Relaxed point defects in KNaNbTaO6 (P42mc)

Each is one defect in a periodic cell, named by the atoms that it adds and removes. Nearby atoms may have rearranged, and its site needn't be the most stable one. Unless it was free, the lattice is the bulk crystal's, which may come from another functional.

Na in place of one Nb atom (K8Na9Nb7O48Ta8, charge -4), loosely relaxed in r2SCAN:
80
Lattice="-11.1939 0 0 0 -11.1939 0 -5.5969 -5.5969 8.0474" pbc="T T T"
K -11.18 -8.487 0.041
K -11.207 -2.732 0.04
Na -8.263 -5.641 0.1
Na -2.865 -5.612 0.052
Na -8.661 -0.176 0.128
Na -2.486 -11.118 0.237
O -9.404 -9.921 1.707
O -1.624 -6.756 1.841
O -9.576 -4.435 1.845
O -4.004 -4.397 1.775
O -1.714 -12.495 1.938
O -7.186 -12.391 1.859
O -4.002 -9.991 1.869
Na -11.172 -11.166 1.989
Ta -8.394 -8.436 2.034
Ta -2.77 -8.411 2.003
O -7.174 -6.807 1.962
Nb -5.594 -5.589 1.993
O -12.422 -4.022 2.046
Ta -8.435 -2.787 2.003
Ta -2.783 -2.777 2.044
Nb -5.599 -11.204 2.076
O -6.741 -9.547 2.095
O -12.466 -9.442 2.122
O -9.985 -7.179 2.052
O -4.389 -7.169 2.067
Nb -11.195 -5.613 2.075
O -6.807 -4.006 2.052
O -9.915 -1.729 2.132
O -4.438 -1.613 2.073
Na -11.267 -13.694 3.845
K -8.472 -11.213 3.945
Na -11.11 -8.671 3.902
K -13.902 -11.183 3.968
O -5.612 -11.18 3.987
O -8.519 -8.447 3.99
Na -5.539 -8.355 3.991
O -2.877 -8.375 4.011
O -11.213 -5.587 3.981
K -8.376 -5.608 3.997
K -2.813 -5.598 3.992
O -5.558 -5.484 3.962
Na -5.614 -2.936 4.03
O -2.868 -2.855 3.998
O -8.329 -2.814 4.006
O -11.154 -11.074 4.156
O -6.846 -7.192 5.78
O -9.977 -15.208 5.885
O -12.446 -12.784 5.855
O -6.856 -12.745 5.942
O -4.379 -9.61 5.927
O -12.446 -7.155 5.902
O -4.345 -15.208 5.982
Ta -8.385 -14.016 6.017
O -15.244 -12.433 6.007
Nb -11.18 -11.216 5.983
O -7.168 -9.942 6.036
Ta -13.98 -8.411 6.018
O -9.643 -6.836 6.04
Nb -5.592 -5.628 6.043
O -7.181 -4.333 6.025
Ta -13.977 -14.016 6.061
O -9.619 -12.449 6.106
Nb -5.574 -11.213 6.092
O -12.795 -9.935 6.111
O -9.93 -9.616 6.062
Ta -8.385 -8.419 6.054
O -15.222 -6.844 6.051
Nb -11.169 -5.612 6.094
O -12.776 -4.351 6.089
O -5.716 -5.636 7.866
K -11.18 -13.976 8.038
O -8.403 -14.017 7.995
O -13.941 -13.809 7.979
O -11.296 -11.229 8.036
O -5.606 -11.188 7.995
O -14.004 -8.353 7.997
K -11.202 -8.413 8.045
O -8.368 -8.339 7.979
O -11.195 -5.587 7.998

Ta in place of one O atom (K8Na8Nb8O47Ta9, charge +3), loosely relaxed in r2SCAN:
80
Lattice="-11.1939 0 0 0 -11.1939 0 -5.5969 -5.5969 8.0474" pbc="T T T"
Na -8.448 -5.455 0.035
K -11.148 -2.844 0.006
Na -2.93 -11.081 0.071
K -5.608 -2.786 0.058
Na -2.762 -5.659 0.162
O -9.822 -7.032 1.712
O -1.424 -9.774 1.765
Ta -8.244 -8.414 1.815
O -7.042 -4.292 1.828
O -4.213 -4.154 1.838
Nb -11.149 -11.348 1.861
O -4.221 -9.764 1.862
O -4.088 -6.916 1.931
O -9.785 -4.208 1.868
O -4.106 -1.358 1.863
O -9.679 -12.547 2.033
O -7.142 -9.92 1.96
O -1.462 -4.27 1.977
O -6.905 -1.512 2.037
Nb -5.553 -11.27 2.083
Ta -2.848 -8.432 2.062
O -12.383 -7.25 2.084
O -6.983 -7.047 2.108
Nb -11.151 -5.584 2.086
Nb -5.542 -5.576 2.065
Ta -8.333 -2.855 2.059
Ta -2.779 -2.828 2.068
O -12.574 -12.614 2.16
Ta -10.897 -8.752 2.629
O -9.159 -8.54 3.644
O -11.045 -10.424 3.733
K -13.954 -11.153 4.003
K -8.385 -11.183 4.021
O -5.516 -11.147 3.957
O -2.874 -8.45 3.977
K -8.414 -5.658 4.001
K -13.946 -5.644 4.024
O -11.129 -5.58 3.978
O -5.572 -5.462 3.953
O -8.386 -2.92 3.958
O -2.943 -2.828 3.962
Na -5.639 -13.938 4.136
Na -11.098 -14.115 4.222
Na -5.476 -8.48 4.269
Na -11.16 -8.403 5.181
O -6.956 -12.651 5.813
O -12.546 -12.618 5.756
O -9.833 -12.619 5.775
O -6.986 -9.729 5.805
O -6.975 -7.056 5.778
O -4.233 -7.042 5.919
O -12.566 -4.154 5.904
O -4.18 -4.204 5.947
Ta -13.992 -13.978 5.956
Ta -8.393 -13.974 6.05
O -15.358 -12.577 6.019
O -12.613 -6.994 5.981
Nb -5.595 -5.598 5.989
O -9.774 -4.196 6.026
O -7.029 -4.24 6.045
Nb -11.182 -11.224 6.136
Nb -5.623 -11.183 6.09
O -15.376 -9.815 6.065
O -12.605 -9.81 6.068
Ta -14.022 -8.396 6.097
O -9.743 -6.998 6.082
Nb -11.193 -5.551 6.117
O -9.724 -9.822 6.175
Ta -8.358 -8.39 6.193
K -5.616 -13.979 7.761
O -13.939 -14.057 7.938
K -11.148 -14.015 8.016
O -8.398 -13.816 7.951
O -11.251 -11.343 7.977
O -5.827 -11.199 7.964
O -14.011 -8.295 8.009
O -8.226 -8.314 8.031
Na -13.872 -5.717 7.978
O -16.659 -5.634 7.977
O -11.289 -5.575 8.005

Ta in place of one O atom (K8Na8Nb8O47Ta9, charge +5), loosely relaxed in r2SCAN:
80
Lattice="-11.1939 0 0 0 -11.1939 0 -5.5969 -5.5969 8.0474" pbc="T T T"
K -5.617 -2.776 0.049
O -2.62 -2.695 0.01
Na -2.802 -5.634 0.078
O -4.167 -9.794 1.832
O -1.307 -9.705 1.813
Ta -8.182 -8.379 1.824
O -9.901 -7.177 1.767
O -7.067 -4.35 1.835
O -9.763 -4.263 1.824
O -4.224 -4.152 1.82
Nb -11.174 -11.414 1.863
O -7.203 -9.982 1.872
O -4.058 -6.886 1.917
O -1.498 -4.297 1.943
O -4.084 -1.343 1.888
O -9.646 -12.503 1.986
Ta -2.885 -8.397 2.037
Ta -8.313 -2.853 2.045
Nb -5.579 -11.25 2.067
Nb -5.544 -5.552 2.082
Nb -11.202 -5.504 2.057
Ta -2.837 -2.814 2.078
O -6.846 -1.579 2.085
O -12.507 -12.685 2.223
O -12.36 -7.257 2.15
O -6.859 -7.161 2.237
Ta -10.942 -8.686 2.702
O -9.136 -8.59 3.599
O -11.029 -10.435 3.67
O -5.538 -11.07 3.921
O -11.131 -5.537 3.947
O -8.444 -2.919 3.928
K -8.399 -11.174 4.028
K -13.958 -11.141 4.005
O -2.882 -8.447 3.957
K -8.426 -5.658 4.011
O -5.532 -5.427 3.959
O -2.95 -2.873 3.963
K -13.942 -5.643 4.05
Na -5.633 -13.922 4.189
Na -11.11 -14.089 4.285
Na -5.497 -8.454 4.292
Na -11.152 -8.424 5.272
O -12.546 -12.617 5.737
O -9.835 -12.623 5.801
O -6.97 -12.636 5.784
O -6.984 -9.729 5.829
O -6.974 -7.051 5.781
O -4.192 -12.599 5.945
O -4.238 -7.043 5.944
O -12.562 -4.149 5.944
Ta -13.994 -13.961 5.966
Ta -8.396 -13.962 6.041
O -12.61 -6.997 5.972
Nb -5.606 -5.587 5.992
O -15.335 -4.235 6.048
O -9.756 -4.21 6.036
O -7.006 -4.217 5.992
Nb -5.631 -11.18 6.078
O -15.365 -9.83 6.066
O -12.604 -9.825 6.072
Ta -14.028 -8.39 6.085
O -9.732 -7.004 6.065
Nb -11.193 -5.546 6.109
Nb -11.193 -11.232 6.178
O -9.72 -9.835 6.203
Ta -8.352 -8.383 6.224
K -5.628 -13.967 7.754
Na -13.887 -5.697 7.892
Na -8.559 -16.662 8.021
K -11.132 -14.029 7.993
O -13.906 -13.883 7.96
O -8.372 -13.83 7.95
O -11.279 -11.376 8.011
O -5.801 -11.227 7.958
Na -14.065 -11.015 7.976
K -16.742 -8.45 8.01
O -13.996 -8.301 8.012
O -5.599 -5.658 8.005
O -11.271 -5.6 8.001

Ta in place of one O atom (K8Na8Nb8O47Ta9, charge +7), loosely relaxed in r2SCAN:
80
Lattice="-11.1939 0 0 0 -11.1939 0 -5.5969 -5.5969 8.0474" pbc="T T T"
O -5.469 -5.788 0.042
O -2.6 -2.924 0.09
K -5.573 -2.817 0.108
O -12.252 -9.499 1.567
O -10.096 -7.353 1.551
O -1.42 -6.986 1.69
Ta -2.904 -8.38 1.848
Ta -8.287 -8.321 1.839
O -7.049 -1.355 1.809
Nb -11.259 -11.342 1.91
Nb -11.211 -5.461 1.898
O -6.934 -4.176 1.896
O -4.223 -1.476 1.918
O -1.501 -12.475 2.019
O -4.037 -9.914 2.001
O -7.157 -6.9 1.974
O -9.667 -4.34 2.035
O -4.088 -4.303 1.967
O -9.832 -12.61 2.144
Nb -5.607 -11.223 2.09
O -7.04 -9.756 2.079
Nb -5.576 -5.545 2.149
Ta -8.33 -2.794 2.073
Ta -2.875 -2.813 2.13
O -4.28 -7.143 2.183
O -12.462 -4.099 2.229
Ta -11.315 -8.282 2.874
O -9.313 -8.546 3.49
O -11.105 -10.304 3.561
O -13.195 -8.403 3.738
O -11.186 -6.429 3.752
O -5.597 -11.333 3.946
O -2.86 -13.938 4.005
K -8.442 -11.126 4.035
K -13.91 -5.698 4.021
O -5.664 -5.563 4.004
O -8.205 -2.816 3.952
K -13.912 -11.128 4.062
K -8.437 -5.704 4.068
Na -5.617 -13.958 4.219
Na -11.221 -14.028 4.251
Na -5.544 -8.35 4.277
Na -11.116 -8.468 5.384
O -9.873 -12.651 5.733
O -9.847 -4.195 5.742
O -6.951 -9.698 5.755
O -4.185 -9.728 5.771
O -4.229 -4.168 5.843
O -12.576 -12.63 5.95
O -4.159 -7.028 5.877
O -12.577 -4.222 5.863
Ta -13.977 -14.017 5.999
Ta -8.401 -14.006 5.963
O -15.349 -12.539 6.046
O -7.062 -12.537 5.991
Nb -5.576 -11.172 6.012
O -6.964 -7.029 5.992
O -12.596 -7.011 6.147
Nb -11.161 -5.597 6.142
Nb -5.56 -5.606 6.062
O -7.064 -4.249 6.065
O -12.588 -9.864 6.175
O -9.689 -9.867 6.181
Ta -13.977 -8.42 6.167
O -9.691 -7.029 6.163
Nb -11.147 -11.274 6.267
Ta -8.31 -8.436 6.31
K -5.64 -13.953 7.646
O -8.577 -13.96 7.934
Na -13.879 -5.669 7.885
O -16.492 -16.756 8.041
O -11.136 -16.673 7.992
Na -8.528 -16.711 7.992
O -14.026 -14.247 7.983
K -11.225 -14.043 8.01
Na -8.332 -11.294 7.98
Na -14.013 -11.063 8.015
O -5.631 -11.002 7.963
K -16.731 -8.36 8.034
O -14.112 -8.437 8.027

Ta in place of one O atom (K8Na8Nb8O47Ta9, charge +6, atomic moments summing to 0.7 μB), loosely relaxed in r2SCAN:
80
Lattice="-11.1939 0 0 0 -11.1939 0 -5.5969 -5.5969 8.0474" pbc="T T T"
O -5.705 -5.801 -0.001
K -5.624 -2.773 0.05
O -2.602 -2.683 0.046
Na -2.798 -5.646 0.062
O -1.233 -9.655 1.725
O -9.935 -7.207 1.687
O -4.154 -9.816 1.816
Ta -8.149 -8.338 1.841
O -9.748 -4.252 1.813
O -4.211 -4.177 1.796
Nb -11.237 -11.466 1.902
O -7.215 -9.964 1.878
O -4.085 -6.909 1.941
O -7.061 -4.337 1.856
O -4.093 -1.348 1.901
O -9.665 -12.499 1.996
Ta -2.92 -8.398 2.007
Nb -11.198 -5.455 2.033
O -1.484 -4.271 1.972
Ta -8.315 -2.835 2.043
Nb -5.593 -11.248 2.064
Nb -5.554 -5.535 2.114
Ta -2.88 -2.828 2.098
O -6.853 -1.563 2.076
O -12.396 -7.211 2.171
O -12.505 -12.729 2.282
O -6.842 -7.151 2.284
Ta -11.029 -8.566 2.674
O -9.18 -8.587 3.526
O -11.014 -10.395 3.578
O -5.544 -11.063 3.915
O -2.831 -8.478 3.932
O -11.096 -5.594 3.922
O -8.442 -2.908 3.926
K -13.978 -11.151 4.027
K -8.41 -11.162 4.036
K -8.413 -5.643 4.039
O -5.521 -5.408 3.982
O -2.986 -2.887 3.979
K -13.938 -5.653 4.052
Na -5.647 -13.918 4.205
Na -11.114 -14.089 4.305
Na -5.493 -8.446 4.314
Na -11.112 -8.467 5.282
O -12.545 -12.628 5.754
O -9.838 -12.627 5.806
O -6.973 -12.63 5.784
O -6.979 -9.722 5.827
O -6.962 -7.048 5.819
O -12.585 -7.022 5.944
O -4.219 -7.046 5.933
O -12.557 -4.164 5.924
Ta -13.993 -13.965 5.977
Ta -8.398 -13.962 6.031
O -4.189 -12.598 5.952
Nb -5.597 -5.586 6.023
O -9.751 -4.218 6.026
O -7.001 -4.219 6
Nb -5.632 -11.175 6.071
O -15.356 -9.833 6.057
O -12.587 -9.843 6.065
Ta -14.016 -8.394 6.073
O -9.718 -7.022 6.063
Nb -11.194 -5.558 6.096
O -15.322 -4.249 6.083
Nb -11.194 -11.247 6.226
O -9.704 -9.853 6.229
Ta -8.338 -8.385 6.267
K -5.636 -13.952 7.707
Na -14.066 -11.003 7.935
Na -13.878 -5.714 7.87
Na -8.584 -16.666 7.961
K -11.137 -14.05 7.979
O -13.904 -13.896 7.977
O -8.378 -13.82 7.952
O -5.811 -11.215 7.959
K -16.722 -8.442 7.994
O -13.983 -8.301 8.002
O -16.776 -5.654 8.043
O -11.273 -5.609 7.989

Ta in place of one K atom (K7Na8Nb8O48Ta9, charge +4), loosely relaxed in r2SCAN:
80
Lattice="-11.1939 0 0 0 -11.1939 0 -5.5969 -5.5969 8.0474" pbc="T T T"
Na -8.312 -5.639 0.019
Na -2.814 -5.594 0.017
O -8.262 -2.757 0.018
K -5.581 -2.816 0.026
O -5.644 -0.118 -0.001
Na -2.793 -0.052 0.022
Na -8.331 -0.024 0.009
Ta -11.423 -8.226 0.908
O -10.044 -9.547 1.633
O -4.11 -9.826 1.718
O -4.086 -6.937 1.705
O -9.747 -4.26 1.714
O -1.48 -4.291 1.707
O -7.154 -9.874 1.78
O -9.705 -1.27 1.768
O -7.099 -6.969 1.866
O -1.435 -1.324 1.857
O -12.489 -9.542 2.041
Ta -8.329 -8.41 2.033
O -10.044 -7.14 1.989
O -4.228 -4.163 2.029
O -4.205 -12.591 2.114
Nb -11.173 -11.296 2.051
Nb -5.594 -11.219 2.122
O -12.509 -7.119 2.126
Nb -5.596 -5.593 2.096
Nb -11.183 -5.405 2.148
O -7.005 -4.184 2.132
Ta -8.347 -2.803 2.086
Ta -2.826 -2.802 2.059
O -6.96 -12.636 2.166
Ta -2.986 -8.401 2.194
O -11.122 -11.222 3.914
O -8.371 -8.459 3.921
O -5.52 -5.859 3.931
O -13.783 -2.857 3.921
K -13.928 -11.188 4.043
K -8.417 -11.162 4.036
O -5.57 -10.84 3.957
O -3.155 -8.411 4.024
K -8.407 -5.665 4.036
O -11.17 -5.26 3.979
O -8.729 -2.81 3.953
K -13.973 -5.604 4.071
Na -5.507 -14.045 4.152
Na -11.137 -8.455 4.39
Na -11.188 -13.992 4.468
Na -5.616 -8.399 4.481
O -6.95 -12.628 5.578
O -6.95 -4.169 5.62
O -4.196 -12.618 5.686
O -12.592 -9.754 5.905
O -12.595 -7.012 5.882
O -9.82 -7.021 5.897
O -4.197 -4.175 5.851
Ta -8.277 -14.027 6.004
O -12.565 -12.602 5.951
O -9.81 -9.766 5.958
O -7 -7.018 5.98
O -12.602 -15.375 6.126
Ta -13.993 -14.001 6.074
Nb -5.577 -11.331 6.07
Nb -11.148 -11.221 6.147
Ta -8.36 -8.425 6.12
Nb -5.583 -5.555 6.113
O -9.684 -15.386 6.223
O -9.7 -12.59 6.18
O -15.391 -9.863 6.243
O -7.012 -9.856 6.175
Ta -13.979 -8.429 6.179
O -15.393 -6.973 6.186
Nb -11.168 -5.636 6.181
O -7.623 -13.943 7.93
O -5.849 -16.448 7.964
K -11.224 -13.993 8.022
O -14.218 -13.795 7.95
O -5.691 -11.97 7.972
O -11.3 -11.118 8.013
K -5.61 -8.358 8.021
O -8.477 -8.301 8.013

Ta in place of one Na atom (K8Na7Nb8O48Ta9, charge +4), loosely relaxed in r2SCAN:
80
Lattice="-11.1939 0 0 0 -11.1939 0 -5.5969 -5.5969 8.0474" pbc="T T T"
K -0.056 -8.355 0.009
K -5.586 -8.453 0.065
K -11.126 -2.814 0.068
K -5.607 -2.79 0.14
Na -8.322 -11.266 0.242
Na -2.784 -11.188 0.303
Na -2.734 -5.662 0.326
Na -8.393 -5.6 0.287
O -9.724 -9.872 1.588
O -4.203 -9.808 1.829
O -1.466 -9.798 1.816
O -9.788 -6.937 1.78
O -9.768 -4.179 1.835
O -4.141 -4.235 1.789
O -7.013 -4.189 1.941
O -7.046 -12.553 2.011
Nb -11.168 -11.154 2.013
Ta -8.435 -8.415 1.953
Ta -2.79 -8.416 2.048
O -4.24 -7.005 1.981
O -1.438 -6.976 2.004
O -1.403 -4.145 1.998
O -4.195 -1.397 1.964
O -9.852 -12.587 2.116
Nb -5.574 -11.21 2.113
O -7.026 -9.727 2.102
Nb -11.173 -5.617 2.075
Ta -8.374 -2.823 2.082
Ta -2.783 -2.814 2.142
O -12.578 -12.573 2.221
O -7.041 -7.023 2.188
Nb -5.58 -5.609 2.152
O -11.08 -10.445 3.938
O -9.164 -8.489 3.888
Na -5.511 -8.47 3.934
O -2.919 -8.469 3.948
Na -11.098 -2.895 3.887
K -13.991 -11.17 4.027
K -8.379 -11.196 4
O -5.531 -11.123 3.998
K -13.967 -5.63 3.991
K -8.413 -5.611 4.02
O -11.112 -5.487 3.953
O -5.532 -5.388 4.014
O -8.437 -2.871 3.988
O -3.006 -2.874 4.028
Na -5.6 -13.997 4.096
Ta -10.911 -8.658 4.881
O -12.274 -7.314 5.524
O -12.516 -12.726 5.707
O -6.894 -7.097 5.703
O -6.899 -12.703 5.846
O -9.746 -12.523 5.894
O -7.093 -9.829 5.914
O -12.441 -9.716 5.891
O -9.845 -7.153 5.899
O -15.258 -6.903 5.984
O -12.71 -4.318 5.987
O -9.825 -15.395 6.051
Ta -14.049 -14.01 6.081
Ta -8.348 -13.994 6.075
O -15.318 -12.538 6.063
Nb -5.603 -11.233 6.108
O -15.355 -9.765 6.066
Ta -14.056 -8.393 6.063
Nb -5.59 -5.571 6.123
Nb -11.206 -5.509 6.091
O -7.07 -4.27 6.056
O -15.453 -15.333 6.155
Nb -11.257 -11.401 6.167
O -9.902 -9.653 6.164
Ta -8.214 -8.336 6.202
O -13.854 -13.863 7.993
O -8.418 -13.831 7.958
O -11.429 -11.346 7.989
O -5.792 -11.162 7.964
O -13.906 -8.246 7.953
O -8.235 -8.156 8.027
O -5.76 -5.751 8.004
O -11.339 -5.682 7.956

Nb in place of one O atom (K8Na8Nb9O47Ta8, charge +3), loosely relaxed in r2SCAN:
80
Lattice="-11.1939 0 0 0 -11.1939 0 -5.5969 -5.5969 8.0474" pbc="T T T"
K -11.155 -2.838 0.001
Na -2.913 -11.12 0.116
Na -8.42 -5.475 0.087
K -5.604 -2.795 0.051
Na -2.781 -5.645 0.158
O -1.433 -9.782 1.742
O -9.801 -7.002 1.693
Ta -8.249 -8.415 1.827
O -7.033 -4.275 1.825
O -4.123 -1.37 1.847
Nb -11.151 -11.344 1.883
O -4.219 -9.773 1.868
O -9.785 -4.198 1.874
O -4.207 -4.166 1.854
O -9.691 -12.548 2.048
O -7.12 -9.9 1.988
O -4.117 -6.934 1.953
O -1.45 -4.248 1.995
O -6.927 -1.489 2.009
O -12.605 -12.589 2.097
Nb -5.552 -11.268 2.086
Ta -2.837 -8.433 2.06
O -12.424 -7.204 2.058
O -7.001 -7.02 2.063
Nb -11.148 -5.592 2.085
Nb -5.546 -5.584 2.074
Ta -8.333 -2.856 2.062
Ta -2.781 -2.833 2.064
Nb -10.889 -8.741 2.621
O -11.048 -10.481 3.739
O -9.106 -8.527 3.666
K -13.951 -11.159 4.009
K -8.377 -11.191 4.023
O -5.509 -11.181 3.959
O -2.855 -8.451 3.971
K -8.409 -5.658 4.011
K -13.947 -5.643 4.023
O -11.124 -5.598 3.972
O -5.601 -5.472 3.954
O -8.365 -2.917 3.958
O -2.931 -2.796 3.957
Na -5.628 -13.961 4.147
Na -11.079 -2.94 4.226
Na -5.466 -8.497 4.256
Na -11.172 -8.395 5.143
O -12.555 -12.614 5.782
O -9.832 -12.619 5.772
O -6.958 -12.648 5.826
O -6.987 -9.729 5.79
O -6.982 -7.043 5.81
O -4.228 -7.026 5.909
O -12.576 -4.158 5.889
O -4.211 -4.171 5.898
Ta -13.985 -13.991 5.963
O -4.203 -9.79 6.038
O -12.618 -6.989 5.982
Nb -5.584 -5.605 6.01
O -9.794 -4.18 6.005
Ta -8.382 -13.984 6.059
O -15.347 -12.561 6.05
Nb -11.171 -11.232 6.128
Nb -5.609 -11.193 6.096
O -12.608 -9.804 6.065
O -9.739 -9.813 6.144
Ta -14.013 -8.405 6.1
O -9.753 -6.997 6.083
Nb -11.183 -5.56 6.123
O -7.041 -4.244 6.069
Ta -8.356 -8.404 6.175
K -5.609 -13.981 7.78
O -13.959 -14.114 7.942
O -11.295 -16.756 8.003
K -11.152 -14.013 8.018
O -8.414 -13.809 7.955
O -11.221 -11.328 7.973
O -5.832 -11.177 7.965
O -8.245 -8.359 8.019
O -14.022 -8.295 8.007
Na -13.863 -5.734 7.992
O -16.604 -5.603 7.983

Nb in place of one O atom (K8Na8Nb9O47Ta8, charge +5), loosely relaxed in r2SCAN:
80
Lattice="-11.1939 0 0 0 -11.1939 0 -5.5969 -5.5969 8.0474" pbc="T T T"
K -5.616 -2.78 0.046
O -2.627 -2.703 0.009
Na -2.799 -5.637 0.084
O -4.174 -9.792 1.838
O -1.307 -9.707 1.8
Ta -8.179 -8.378 1.839
O -9.894 -7.171 1.761
O -7.072 -4.356 1.832
O -9.765 -4.256 1.828
O -4.226 -4.153 1.826
Nb -11.175 -11.415 1.882
O -7.212 -9.99 1.864
O -4.068 -6.89 1.925
O -1.497 -4.288 1.944
O -4.087 -1.341 1.887
O -9.649 -12.512 1.996
Ta -2.891 -8.394 2.03
Ta -8.314 -2.853 2.044
Nb -5.584 -11.25 2.065
O -12.389 -7.224 2.115
Nb -11.207 -5.495 2.053
Nb -5.549 -5.55 2.092
Ta -2.845 -2.813 2.08
O -6.846 -1.58 2.077
O -12.512 -12.682 2.206
O -6.851 -7.168 2.247
Nb -10.963 -8.658 2.704
O -9.106 -8.587 3.605
O -11.025 -10.463 3.666
O -5.544 -11.078 3.92
O -11.132 -5.554 3.943
O -8.43 -2.919 3.93
K -8.397 -11.178 4.031
K -13.961 -11.143 4.005
O -2.856 -8.449 3.952
K -8.424 -5.657 4.015
K -13.943 -5.641 4.049
O -5.538 -5.424 3.966
O -2.943 -2.866 3.963
Na -5.636 -13.925 4.197
Na -11.116 -14.088 4.29
Na -5.501 -8.442 4.293
Na -11.149 -8.43 5.258
O -12.546 -12.617 5.741
O -9.835 -12.627 5.8
O -6.972 -12.633 5.795
O -6.98 -9.726 5.826
O -6.972 -7.046 5.797
O -4.191 -12.597 5.945
O -4.233 -7.043 5.935
O -12.561 -4.152 5.943
Ta -13.995 -13.963 5.974
Ta -8.395 -13.965 6.04
O -12.605 -7.001 5.971
Nb -5.604 -5.588 6.009
O -15.333 -4.229 6.039
O -9.757 -4.212 6.026
O -7.004 -4.218 6.002
Nb -5.627 -11.179 6.075
O -15.363 -9.827 6.056
O -12.6 -9.827 6.07
Ta -14.024 -8.392 6.082
O -9.732 -7.007 6.061
Nb -11.192 -5.55 6.106
Nb -11.192 -11.236 6.183
O -9.719 -9.838 6.198
Ta -8.352 -8.388 6.222
K -5.626 -13.965 7.762
Na -13.887 -5.7 7.889
Na -8.568 -16.67 8.017
K -11.137 -14.032 7.992
O -13.912 -13.886 7.964
O -8.382 -13.838 7.951
O -11.276 -11.378 8.015
O -5.787 -11.216 7.956
Na -14.068 -11.02 7.97
K -16.743 -8.442 8.009
O -13.997 -8.302 8.009
O -16.753 -5.641 8.011
O -11.264 -5.601 7.998

Nb in place of one O atom (K8Na8Nb9O47Ta8, charge +7), loosely relaxed in r2SCAN:
80
Lattice="-11.1939 0 0 0 -11.1939 0 -5.5969 -5.5969 8.0474" pbc="T T T"
O -5.476 -5.785 0.037
O -2.601 -2.919 0.087
K -5.575 -2.817 0.106
O -12.261 -9.509 1.574
O -10.083 -7.342 1.557
O -1.433 -6.973 1.683
Ta -8.278 -8.32 1.837
O -7.052 -1.353 1.809
Nb -11.259 -11.349 1.912
Ta -2.904 -8.376 1.852
Nb -11.215 -5.461 1.897
O -6.932 -4.174 1.895
O -4.225 -1.479 1.917
O -1.505 -12.476 2.017
O -4.037 -9.913 1.999
O -7.153 -6.897 1.973
O -9.667 -4.341 2.033
O -4.082 -4.308 1.957
O -9.836 -12.617 2.145
Nb -5.603 -11.224 2.09
O -7.033 -9.753 2.079
Nb -5.573 -5.544 2.148
Ta -8.329 -2.797 2.073
Ta -2.875 -2.815 2.128
O -4.286 -7.144 2.181
O -12.46 -4.092 2.228
Nb -11.305 -8.289 2.89
O -9.289 -8.551 3.499
O -11.101 -10.33 3.575
O -13.22 -8.4 3.743
O -11.189 -6.41 3.757
O -5.594 -11.334 3.947
O -2.867 -13.942 4.003
K -8.437 -11.131 4.034
K -13.912 -5.695 4.021
O -5.66 -5.557 4.002
O -8.206 -2.819 3.952
K -13.914 -11.129 4.06
K -8.436 -5.702 4.066
Na -11.218 -14.029 4.249
Na -5.618 -13.958 4.221
Na -5.543 -8.35 4.276
Na -11.117 -8.466 5.383
O -9.87 -12.651 5.737
O -9.846 -4.196 5.744
O -6.951 -9.701 5.758
O -4.185 -9.728 5.772
O -4.228 -4.169 5.848
O -12.573 -12.632 5.942
O -4.159 -7.027 5.879
O -12.577 -4.222 5.863
Ta -13.979 -14.014 5.998
Ta -8.402 -14.005 5.965
O -15.347 -12.541 6.049
O -7.058 -12.541 5.991
Nb -5.576 -11.172 6.012
O -6.962 -7.032 5.984
O -12.595 -7.011 6.145
Nb -11.163 -5.595 6.143
Nb -5.562 -5.603 6.062
O -7.062 -4.25 6.068
O -12.589 -9.862 6.171
O -9.689 -9.866 6.179
Ta -13.98 -8.418 6.166
O -9.691 -7.028 6.16
Nb -11.148 -11.272 6.262
Ta -8.311 -8.435 6.306
K -5.64 -13.953 7.657
O -8.573 -13.965 7.934
Na -13.88 -5.672 7.885
O -16.493 -16.756 8.043
O -11.137 -16.673 7.992
Na -8.532 -16.708 7.993
O -14.024 -14.245 7.984
K -11.222 -14.041 8.008
Na -8.336 -11.291 7.972
Na -14.013 -11.058 8.014
O -5.628 -11.004 7.963
K -16.732 -8.361 8.032
O -14.111 -8.437 8.026
